Relaxed structures from a DFT study of Co on Ge's site in Ge (Fd-3m)

They can include metastable forms and reference structures, such as a clean host or a free molecule. Learned potentials proposed many of the starting structures, and made any amorphous part.

A periodic cell (CoGe215, charge -2, net moment 3 μB), relaxed in HSE06:
216
Lattice="-16.9712 0.0001 0 -0.0001 16.9732 0 0 0 -16.9735" pbc="T T T"
Ge -16.267 0.697 -16.27
Ge -4.953 0.707 -16.263
Ge -13.425 3.54 -16.27
Ge -7.783 3.532 -16.262
Ge -2.12 3.533 -16.264
Ge -16.262 6.364 -16.264
Ge -10.607 6.362 -16.263
Ge -4.951 6.363 -16.265
Ge -13.436 9.197 -16.264
Ge -7.781 9.195 -16.264
Ge -2.12 9.195 -16.265
Ge -16.26 12.027 -16.262
Ge -10.617 12.019 -16.27
Ge -4.951 12.025 -16.264
Ge -7.775 14.862 -16.27
Ge -2.118 14.851 -16.263
Ge -10.609 0.705 -16.239
Ge -13.434 14.853 -16.239
Ge -0.702 2.122 -14.852
Ge -14.85 4.945 -14.852
Ge -3.537 4.948 -14.851
Ge -6.366 7.778 -14.851
Ge -0.705 7.78 -14.851
Ge -9.193 10.614 -14.852
Ge -3.535 10.61 -14.851
Ge -6.37 13.437 -14.852
Ge -12.061 2.109 -14.839
Ge -6.375 2.112 -14.843
Ge -9.202 4.94 -14.842
Ge -12.021 7.779 -14.849
Ge -14.841 10.619 -14.843
Ge -0.697 13.446 -14.842
Ge -11.982 13.45 -14.839
Ge -9.206 16.226 -14.839
Ge -14.836 16.305 -14.838
Ge -3.536 16.266 -14.849
Ge -13.383 0.655 -13.385
Ge -7.806 0.705 -13.436
Ge -2.115 0.704 -13.435
Ge -16.268 3.54 -13.427
Ge -10.609 3.509 -13.435
Ge -4.953 3.533 -13.438
Ge -13.433 6.358 -13.434
Ge -7.781 6.362 -13.438
Ge -2.125 6.368 -13.437
Ge -16.261 9.197 -13.438
Ge -10.61 9.2 -13.435
Ge -4.947 9.191 -13.437
Ge -13.434 12.049 -13.436
Ge -7.775 12.019 -13.427
Ge -2.119 12.025 -13.438
Ge -16.237 14.853 -13.436
Ge -10.66 14.904 -13.385
Ge -4.957 14.854 -13.435
Ge -14.837 2.108 -12.062
Ge -9.206 13.45 -12.062
Ge -9.206 2.108 -11.983
Ge -3.536 2.119 -12.023
Ge -12.021 4.934 -12.023
Ge -6.359 4.956 -12.02
Ge -0.712 4.956 -12.026
Ge -14.847 7.779 -12.023
Ge -9.196 7.779 -12.023
Ge -3.536 7.779 -12.023
Ge -12.021 10.625 -12.023
Ge -6.359 10.603 -12.026
Ge -0.712 10.603 -12.02
Ge -3.536 13.44 -12.023
Ge -14.836 13.451 -11.984
Co -12.021 16.267 -12.024
Ge -6.381 16.266 -12.023
Ge -0.69 16.266 -12.023
Ge -10.659 0.655 -10.661
Ge -13.383 14.905 -10.662
Ge -16.237 0.705 -10.61
Ge -4.957 0.704 -10.611
Ge -13.434 3.509 -10.61
Ge -7.775 3.54 -10.619
Ge -2.118 3.533 -10.608
Ge -16.261 6.362 -10.608
Ge -10.61 6.358 -10.611
Ge -4.947 6.368 -10.609
Ge -13.433 9.201 -10.612
Ge -7.781 9.197 -10.608
Ge -2.124 9.191 -10.609
Ge -16.267 12.019 -10.619
Ge -10.609 12.049 -10.61
Ge -4.953 12.025 -10.608
Ge -7.806 14.853 -10.611
Ge -2.115 14.854 -10.611
Ge -11.982 2.108 -9.207
Ge -6.37 2.122 -9.194
Ge -0.697 2.112 -9.203
Ge -14.84 4.94 -9.203
Ge -9.193 4.945 -9.194
Ge -3.535 4.948 -9.195
Ge -12.021 7.779 -9.197
Ge -6.366 7.78 -9.195
Ge -0.705 7.778 -9.195
Ge -14.85 10.614 -9.194
Ge -9.202 10.619 -9.203
Ge -3.537 10.61 -9.195
Ge -6.375 13.446 -9.203
Ge -0.702 13.437 -9.194
Ge -12.061 13.451 -9.208
Ge -14.836 16.227 -9.208
Ge -9.206 16.305 -9.207
Ge -3.536 16.266 -9.197
Ge -13.434 0.705 -7.807
Ge -7.775 0.697 -7.776
Ge -2.118 0.707 -7.782
Ge -16.26 3.532 -7.784
Ge -10.618 3.54 -7.776
Ge -4.951 3.533 -7.782
Ge -13.436 6.362 -7.783
Ge -7.781 6.364 -7.782
Ge -2.12 6.363 -7.781
Ge -16.262 9.195 -7.782
Ge -10.607 9.197 -7.782
Ge -4.952 9.195 -7.781
Ge -13.425 12.019 -7.776
Ge -7.783 12.027 -7.784
Ge -2.12 12.025 -7.782
Ge -16.268 14.862 -7.776
Ge -10.609 14.853 -7.806
Ge -4.953 14.851 -7.782
Ge -14.84 2.112 -6.376
Ge -9.193 2.121 -6.371
Ge -3.535 2.121 -6.367
Ge -6.366 4.949 -6.367
Ge -0.704 4.947 -6.369
Ge -12.019 4.956 -6.36
Ge -14.849 7.779 -6.367
Ge -9.194 7.78 -6.367
Ge -3.536 7.779 -6.367
Ge -12.024 10.603 -6.36
Ge -6.368 10.612 -6.369
Ge -0.706 10.61 -6.367
Ge -14.85 13.437 -6.371
Ge -9.202 13.446 -6.376
Ge -3.537 13.438 -6.367
Ge -12.021 16.266 -6.382
Ge -6.359 16.269 -6.36
Ge -0.712 16.263 -6.36
Ge -16.261 0.707 -4.954
Ge -10.61 0.704 -4.957
Ge -13.436 3.533 -4.954
Ge -7.781 3.534 -4.952
Ge -2.12 3.535 -4.952
Ge -16.263 6.363 -4.952
Ge -4.951 6.364 -4.952
Ge -7.78 9.195 -4.952
Ge -2.121 9.195 -4.952
Ge -16.262 12.025 -4.952
Ge -10.607 12.025 -4.954
Ge -4.952 12.024 -4.952
Ge -13.433 14.855 -4.957
Ge -7.781 14.851 -4.954
Ge -4.947 0.707 -4.948
Ge -10.607 6.368 -4.948
Ge -13.435 9.191 -4.948
Ge -2.125 14.852 -4.948
Ge -12.021 2.119 -3.536
Ge -6.366 2.121 -3.535
Ge -0.705 2.12 -3.537
Ge -14.849 4.948 -3.537
Ge -9.194 4.948 -3.535
Ge -3.536 4.949 -3.536
Ge -12.021 7.779 -3.536
Ge -6.366 7.779 -3.536
Ge -0.706 7.779 -3.536
Ge -14.849 10.61 -3.535
Ge -9.194 10.61 -3.537
Ge -3.536 10.61 -3.536
Ge -12.022 13.44 -3.536
Ge -6.366 13.438 -3.537
Ge -0.705 13.438 -3.535
Ge -14.847 16.266 -3.536
Ge -9.196 16.266 -3.536
Ge -3.536 16.266 -3.536
Ge -13.433 0.704 -2.115
Ge -7.781 0.707 -2.119
Ge -2.125 0.707 -2.125
Ge -16.262 3.533 -2.12
Ge -10.607 3.533 -2.119
Ge -4.952 3.535 -2.12
Ge -13.435 6.368 -2.125
Ge -7.78 6.363 -2.12
Ge -2.121 6.364 -2.121
Ge -16.263 9.195 -2.12
Ge -10.608 9.191 -2.125
Ge -4.951 9.195 -2.121
Ge -13.436 12.026 -2.119
Ge -7.781 12.025 -2.121
Ge -2.12 12.024 -2.12
Ge -16.261 14.851 -2.119
Ge -10.61 14.854 -2.115
Ge -4.947 14.852 -2.125
Ge -14.85 2.122 -0.702
Ge -9.202 2.112 -0.697
Ge -3.537 2.12 -0.705
Ge -6.368 4.947 -0.704
Ge -0.706 4.949 -0.706
Ge -12.024 4.956 -0.713
Ge -14.849 7.78 -0.705
Ge -9.194 7.778 -0.705
Ge -3.536 7.779 -0.706
Ge -12.019 10.603 -0.713
Ge -6.366 10.61 -0.706
Ge -0.704 10.612 -0.704
Ge -14.841 13.446 -0.697
Ge -9.193 13.437 -0.702
Ge -3.535 13.438 -0.705
Ge -12.021 16.266 -0.691
Ge -6.359 16.263 -0.713
Ge -0.712 16.269 -0.712

A periodic cell (CoGe215, charge -1, net moment 2 μB), relaxed in HSE06:
216
Lattice="-16.9712 0.0001 0 -0.0001 16.9732 0 0 0 -16.9735" pbc="T T T"
Ge -2.096 9.219 -16.361
Ge -16.288 11.999 -16.362
Ge -16.265 0.705 -16.268
Ge -10.601 0.713 -16.264
Ge -4.949 0.708 -16.265
Ge -13.435 3.536 -16.265
Ge -7.783 3.531 -16.264
Ge -2.119 3.539 -16.268
Ge -4.968 6.347 -16.268
Ge -16.26 6.375 -16.266
Ge -10.606 6.366 -16.265
Ge -13.445 9.19 -16.267
Ge -7.776 9.196 -16.268
Ge -10.609 12.021 -16.268
Ge -4.94 12.027 -16.266
Ge -2.125 14.842 -16.267
Ge -13.417 14.87 -16.268
Ge -7.778 14.852 -16.265
Ge -12.022 2.122 -14.85
Ge -6.363 2.123 -14.85
Ge -0.707 2.122 -14.852
Ge -14.853 4.953 -14.854
Ge -9.192 4.952 -14.85
Ge -3.536 4.951 -14.851
Ge -12.022 7.784 -14.854
Ge -6.363 7.779 -14.851
Ge -0.735 7.799 -14.887
Ge -14.869 10.636 -14.888
Ge -9.192 10.609 -14.852
Ge -3.516 10.58 -14.888
Ge -12.022 13.439 -14.852
Ge -6.362 13.434 -14.854
Ge -0.679 13.418 -14.888
Ge -14.849 16.266 -14.851
Ge -9.193 16.265 -14.85
Ge -3.532 16.265 -14.854
Ge -16.27 9.201 -13.472
Ge -2.115 12.017 -13.472
Ge -13.437 0.708 -13.435
Ge -7.776 0.706 -13.436
Ge -2.121 0.708 -13.436
Ge -16.263 3.537 -13.436
Ge -10.608 3.538 -13.436
Ge -4.948 3.536 -13.435
Ge -13.438 6.368 -13.44
Ge -7.779 6.367 -13.435
Ge -2.114 6.37 -13.447
Ge -10.607 9.194 -13.436
Ge -4.945 9.201 -13.448
Ge -13.44 12.016 -13.448
Ge -7.778 12.023 -13.436
Ge -16.27 14.847 -13.448
Ge -4.947 14.849 -13.44
Ge -10.606 14.85 -13.435
Ge -14.851 2.122 -12.019
Ge -9.192 2.122 -12.023
Ge -3.534 2.122 -12.019
Ge -12.024 4.954 -12.023
Ge -6.361 4.954 -12.021
Ge -0.708 4.953 -12.025
Ge -14.86 7.791 -12.04
Ge -9.192 7.781 -12.019
Ge -3.531 7.784 -12.033
Ge -12.024 10.61 -12.025
Ge -6.361 10.608 -12.025
Ge -0.707 10.609 -12.042
Ge -14.853 13.434 -12.033
Ge -9.193 13.436 -12.02
Ge -3.525 13.427 -12.04
Ge -12.023 16.264 -12.022
Ge -6.361 16.264 -12.023
Ge -0.706 16.264 -12.025
Ge -16.264 0.705 -10.606
Ge -10.607 0.707 -10.608
Ge -4.948 0.705 -10.607
Ge -13.437 3.539 -10.607
Ge -7.777 3.537 -10.608
Ge -2.12 3.54 -10.606
Ge -16.265 6.373 -10.614
Ge -10.609 6.367 -10.606
Ge -4.944 6.371 -10.611
Ge -13.443 9.196 -10.614
Ge -7.775 9.195 -10.606
Ge -2.117 9.198 -10.616
Ge -16.268 12.019 -10.616
Ge -10.61 12.023 -10.606
Ge -4.942 12.021 -10.614
Ge -13.44 14.847 -10.611
Ge -2.119 14.844 -10.614
Ge -7.775 14.85 -10.607
Ge -12.022 2.122 -9.193
Ge -6.362 2.122 -9.193
Ge -0.707 2.122 -9.193
Ge -14.852 4.958 -9.196
Ge -9.192 4.952 -9.193
Ge -3.532 4.958 -9.191
Ge -12.028 7.783 -9.196
Ge -6.357 7.783 -9.191
Ge -0.707 7.785 -9.193
Ge -14.855 10.609 -9.193
Ge -9.192 10.609 -9.193
Ge -3.53 10.609 -9.193
Ge -12.028 13.435 -9.191
Ge -6.357 13.435 -9.196
Ge -0.707 13.432 -9.193
Ge -14.853 16.26 -9.191
Ge -9.192 16.265 -9.193
Ge -3.532 16.26 -9.196
Ge -13.437 0.705 -7.78
Ge -7.777 0.707 -7.778
Ge -2.12 0.705 -7.781
Ge -16.264 3.54 -7.781
Ge -10.607 3.537 -7.778
Ge -4.948 3.539 -7.78
Ge -13.44 6.371 -7.776
Ge -7.775 6.367 -7.78
Ge -2.119 6.373 -7.772
Ge -16.268 9.198 -7.771
Ge -10.61 9.195 -7.781
Ge -4.942 9.196 -7.772
Ge -13.443 12.021 -7.772
Ge -7.775 12.023 -7.781
Ge -2.117 12.019 -7.771
Ge -16.265 14.845 -7.772
Ge -4.945 14.847 -7.776
Ge -10.61 14.85 -7.78
Ge -14.851 2.123 -6.368
Ge -9.192 2.122 -6.364
Ge -3.534 2.122 -6.367
Ge -12.023 4.954 -6.365
Ge -6.361 4.954 -6.364
Ge -0.706 4.954 -6.362
Ge -14.853 7.784 -6.354
Ge -9.193 7.781 -6.367
Ge -12.023 10.608 -6.362
Ge -6.361 10.61 -6.362
Ge -9.192 13.436 -6.368
Ge -3.531 13.434 -6.354
Ge -12.024 16.264 -6.364
Ge -6.361 16.264 -6.365
Ge -0.708 16.264 -6.362
Ge -3.525 7.791 -6.347
Ge -0.707 10.609 -6.345
Ge -14.86 13.427 -6.347
Ge -16.263 0.708 -4.951
Ge -10.608 0.706 -4.951
Ge -4.948 0.708 -4.952
Ge -13.437 3.536 -4.952
Ge -7.776 3.538 -4.951
Ge -2.121 3.537 -4.951
Ge -10.606 6.367 -4.952
Ge -7.778 9.194 -4.951
Ge -10.607 12.023 -4.951
Ge -7.779 14.851 -4.952
Ge -16.27 6.37 -4.939
Ge -4.947 6.368 -4.947
Ge -13.44 9.201 -4.939
Ge -2.115 9.201 -4.914
Ge -16.27 12.017 -4.914
Ge -4.945 12.017 -4.939
Ge -13.438 14.849 -4.947
Ge -2.114 14.848 -4.939
Ge -12.022 2.123 -3.537
Ge -6.363 2.122 -3.537
Ge -0.707 2.122 -3.535
Ge -14.848 4.952 -3.536
Ge -9.193 4.952 -3.537
Ge -3.531 4.953 -3.533
Ge -12.021 7.779 -3.536
Ge -6.362 7.784 -3.533
Ge -0.679 7.8 -3.499
Ge -14.869 10.581 -3.5
Ge -9.192 10.609 -3.535
Ge -3.515 10.637 -3.499
Ge -12.022 13.434 -3.533
Ge -6.363 13.439 -3.536
Ge -0.735 13.419 -3.5
Ge -14.853 16.265 -3.533
Ge -9.192 16.266 -3.537
Ge -3.536 16.266 -3.536
Ge -13.435 0.708 -2.122
Ge -7.783 0.713 -2.122
Ge -2.119 0.705 -2.119
Ge -16.265 3.539 -2.119
Ge -10.601 3.531 -2.122
Ge -4.949 3.536 -2.122
Ge -13.417 6.347 -2.119
Ge -7.778 6.366 -2.122
Ge -2.125 6.375 -2.12
Ge -10.609 9.196 -2.119
Ge -4.939 9.19 -2.12
Ge -13.445 12.027 -2.121
Ge -7.776 12.021 -2.119
Ge -16.26 14.842 -2.121
Ge -10.606 14.852 -2.122
Ge -4.968 14.87 -2.119
Ge -16.288 9.219 -2.025
Ge -2.096 11.999 -2.025
Ge -14.85 2.122 -0.707
Ge -9.192 2.122 -0.707
Ge -3.534 2.122 -0.707
Ge -12.01 4.94 -0.706
Ge -6.375 4.94 -0.708
Ge -0.707 4.959 -0.707
Ge -14.833 7.763 -0.728
Ge -9.192 7.781 -0.707
Ge -3.552 7.763 -0.685
Ge -12.029 10.609 -0.707
Ge -6.355 10.609 -0.707
Co -0.707 10.609 -0.707
Ge -9.192 13.437 -0.707
Ge -14.833 13.454 -0.686
Ge -3.552 13.454 -0.728
Ge -12.01 16.278 -0.708
Ge -6.375 16.278 -0.706
Ge -0.707 16.258 -0.707

A periodic cell (CoGe215, charge +1), relaxed in HSE06:
216
Lattice="-16.9712 0.0001 0 -0.0001 16.9732 0 0 0 -16.9735" pbc="T T T"
Ge -16.266 0.708 -16.268
Ge -10.609 0.705 -16.265
Ge -4.949 0.707 -16.267
Ge -13.438 3.536 -16.267
Ge -7.777 3.538 -16.265
Ge -2.12 3.535 -16.268
Ge -16.264 6.365 -16.265
Ge -10.608 6.366 -16.267
Ge -4.948 6.367 -16.261
Ge -13.436 9.193 -16.265
Ge -7.78 9.195 -16.268
Ge -2.092 9.225 -16.296
Ge -16.296 11.991 -16.296
Ge -10.607 12.021 -16.268
Ge -4.951 12.023 -16.265
Ge -13.438 14.849 -16.261
Ge -7.779 14.85 -16.267
Ge -2.123 14.851 -16.265
Ge -12.022 2.122 -14.853
Ge -6.364 2.121 -14.852
Ge -0.708 2.122 -14.852
Ge -9.193 4.951 -14.853
Ge -3.533 4.95 -14.854
Ge -6.365 7.782 -14.854
Ge -0.705 7.789 -14.861
Ge -14.86 10.605 -14.861
Ge -9.194 10.608 -14.852
Ge -3.527 10.611 -14.861
Ge -12.022 13.434 -14.854
Ge -0.711 13.428 -14.861
Ge -14.853 16.266 -14.854
Ge -9.193 16.266 -14.853
Ge -14.849 4.95 -14.85
Ge -12.021 7.778 -14.85
Ge -6.366 13.439 -14.85
Ge -3.538 16.267 -14.85
Ge -13.436 0.708 -13.437
Ge -7.779 0.707 -13.437
Ge -2.121 0.707 -13.439
Ge -16.265 3.536 -13.439
Ge -10.608 3.536 -13.437
Ge -4.951 3.536 -13.437
Ge -13.437 6.366 -13.438
Ge -7.779 6.365 -13.437
Ge -2.127 6.367 -13.439
Ge -16.264 9.193 -13.437
Ge -10.608 9.195 -13.438
Ge -4.949 9.188 -13.439
Ge -13.438 12.028 -13.439
Ge -7.779 12.022 -13.439
Ge -2.123 12.023 -13.437
Ge -16.259 14.85 -13.439
Ge -10.607 14.852 -13.437
Ge -4.95 14.851 -13.438
Ge -14.851 2.122 -12.023
Ge -9.193 2.122 -12.023
Ge -3.535 2.121 -12.023
Ge -12.022 4.951 -12.023
Ge -6.364 4.951 -12.024
Ge -0.704 4.953 -12.025
Ge -14.849 7.778 -12.021
Ge -9.193 7.78 -12.023
Ge -3.533 7.782 -12.023
Ge -12.025 10.604 -12.025
Ge -6.362 10.612 -12.025
Ge -0.708 10.608 -12.024
Ge -14.853 13.434 -12.023
Ge -9.193 13.436 -12.023
Ge -3.538 13.439 -12.021
Ge -12.023 16.265 -12.024
Ge -6.365 16.266 -12.023
Ge -0.712 16.263 -12.025
Ge -16.264 0.706 -10.61
Ge -10.608 0.707 -10.608
Ge -4.95 0.707 -10.608
Ge -13.436 3.536 -10.608
Ge -7.779 3.536 -10.608
Ge -2.123 3.538 -10.61
Ge -16.266 6.366 -10.608
Ge -10.608 6.365 -10.608
Ge -4.951 6.365 -10.608
Ge -13.438 9.195 -10.608
Ge -7.777 9.193 -10.61
Ge -2.12 9.195 -10.607
Ge -16.266 12.021 -10.607
Ge -10.61 12.024 -10.61
Ge -4.949 12.022 -10.608
Ge -13.436 14.852 -10.608
Ge -7.779 14.851 -10.608
Ge -2.121 14.85 -10.608
Ge -12.023 2.122 -9.194
Ge -6.364 2.122 -9.194
Ge -0.708 2.122 -9.194
Ge -14.851 4.951 -9.194
Ge -9.193 4.951 -9.194
Ge -3.535 4.951 -9.194
Ge -12.022 7.78 -9.194
Ge -6.364 7.78 -9.194
Ge -0.708 7.78 -9.194
Ge -14.851 10.608 -9.194
Ge -9.193 10.608 -9.194
Ge -3.536 10.608 -9.194
Ge -12.022 13.436 -9.194
Ge -6.365 13.436 -9.194
Ge -0.708 13.436 -9.194
Ge -14.852 16.266 -9.194
Ge -9.194 16.265 -9.194
Ge -3.536 16.266 -9.194
Ge -13.436 0.707 -7.779
Ge -7.779 0.707 -7.779
Ge -2.123 0.705 -7.777
Ge -16.264 3.538 -7.777
Ge -10.608 3.536 -7.779
Ge -4.95 3.536 -7.779
Ge -13.436 6.365 -7.78
Ge -7.779 6.365 -7.779
Ge -2.121 6.366 -7.779
Ge -16.266 9.195 -7.78
Ge -10.609 9.193 -7.778
Ge -4.949 9.195 -7.779
Ge -13.438 12.022 -7.779
Ge -7.778 12.024 -7.778
Ge -2.121 12.021 -7.78
Ge -16.266 14.85 -7.779
Ge -10.608 14.851 -7.779
Ge -4.951 14.852 -7.78
Ge -14.851 2.122 -6.364
Ge -9.193 2.122 -6.364
Ge -3.535 2.122 -6.364
Ge -12.023 4.951 -6.364
Ge -6.365 4.951 -6.365
Ge -0.712 4.953 -6.362
Ge -14.853 7.782 -6.365
Ge -9.193 7.78 -6.364
Ge -3.538 7.777 -6.366
Ge -12.025 10.613 -6.362
Ge -6.362 10.604 -6.362
Ge -0.708 10.608 -6.363
Ge -14.849 13.439 -6.366
Ge -9.193 13.436 -6.364
Ge -3.534 13.434 -6.365
Ge -12.022 16.266 -6.365
Ge -6.364 16.265 -6.364
Ge -0.704 16.263 -6.362
Ge -10.608 0.707 -4.95
Ge -4.951 0.708 -4.951
Ge -13.436 3.536 -4.951
Ge -7.779 3.536 -4.95
Ge -10.607 6.365 -4.951
Ge -2.123 9.193 -4.951
Ge -16.264 12.023 -4.951
Ge -7.779 14.852 -4.951
Ge -16.266 0.707 -4.949
Ge -2.121 3.536 -4.949
Ge -16.259 6.367 -4.948
Ge -4.95 6.366 -4.95
Ge -13.438 9.189 -4.948
Ge -7.779 9.195 -4.949
Ge -10.608 12.022 -4.949
Ge -4.949 12.028 -4.948
Ge -2.127 14.849 -4.948
Ge -13.437 14.851 -4.95
Ge -12.022 2.121 -3.535
Ge -6.364 2.122 -3.535
Ge -0.708 2.122 -3.535
Ge -3.538 4.949 -3.538
Ge -14.853 4.951 -3.533
Ge -9.193 4.951 -3.535
Ge -12.022 7.782 -3.533
Ge -6.366 7.777 -3.538
Ge -0.711 7.789 -3.526
Ge -14.86 10.611 -3.527
Ge -9.193 10.608 -3.535
Ge -3.528 10.605 -3.527
Ge -12.021 13.439 -3.538
Ge -6.365 13.434 -3.533
Ge -0.705 13.427 -3.526
Ge -14.849 16.267 -3.538
Ge -9.194 16.266 -3.535
Ge -3.534 16.266 -3.533
Ge -13.438 0.707 -2.121
Ge -7.777 0.705 -2.122
Ge -2.121 0.708 -2.12
Ge -16.266 3.535 -2.12
Ge -10.61 3.538 -2.122
Ge -4.949 3.536 -2.121
Ge -13.438 6.367 -2.127
Ge -7.779 6.366 -2.121
Ge -2.123 6.365 -2.122
Ge -16.295 9.225 -2.091
Ge -10.607 9.196 -2.12
Ge -4.951 9.193 -2.122
Ge -13.436 12.023 -2.122
Ge -7.78 12.021 -2.12
Ge -2.092 11.991 -2.091
Ge -4.948 14.849 -2.127
Ge -16.264 14.852 -2.122
Ge -10.608 14.85 -2.121
Ge -14.851 2.122 -0.707
Ge -9.193 2.122 -0.707
Ge -3.536 2.122 -0.707
Ge -12.025 4.953 -0.703
Ge -6.362 4.953 -0.711
Ge -0.708 4.952 -0.707
Ge -14.86 7.789 -0.704
Ge -9.193 7.78 -0.707
Ge -3.527 7.789 -0.71
Ge -12.024 10.608 -0.707
Ge -6.363 10.608 -0.707
Co -0.708 10.608 -0.707
Ge -14.86 13.427 -0.71
Ge -9.193 13.437 -0.707
Ge -3.527 13.427 -0.704
Ge -12.025 16.263 -0.711
Ge -6.362 16.263 -0.703
Ge -0.708 16.264 -0.707
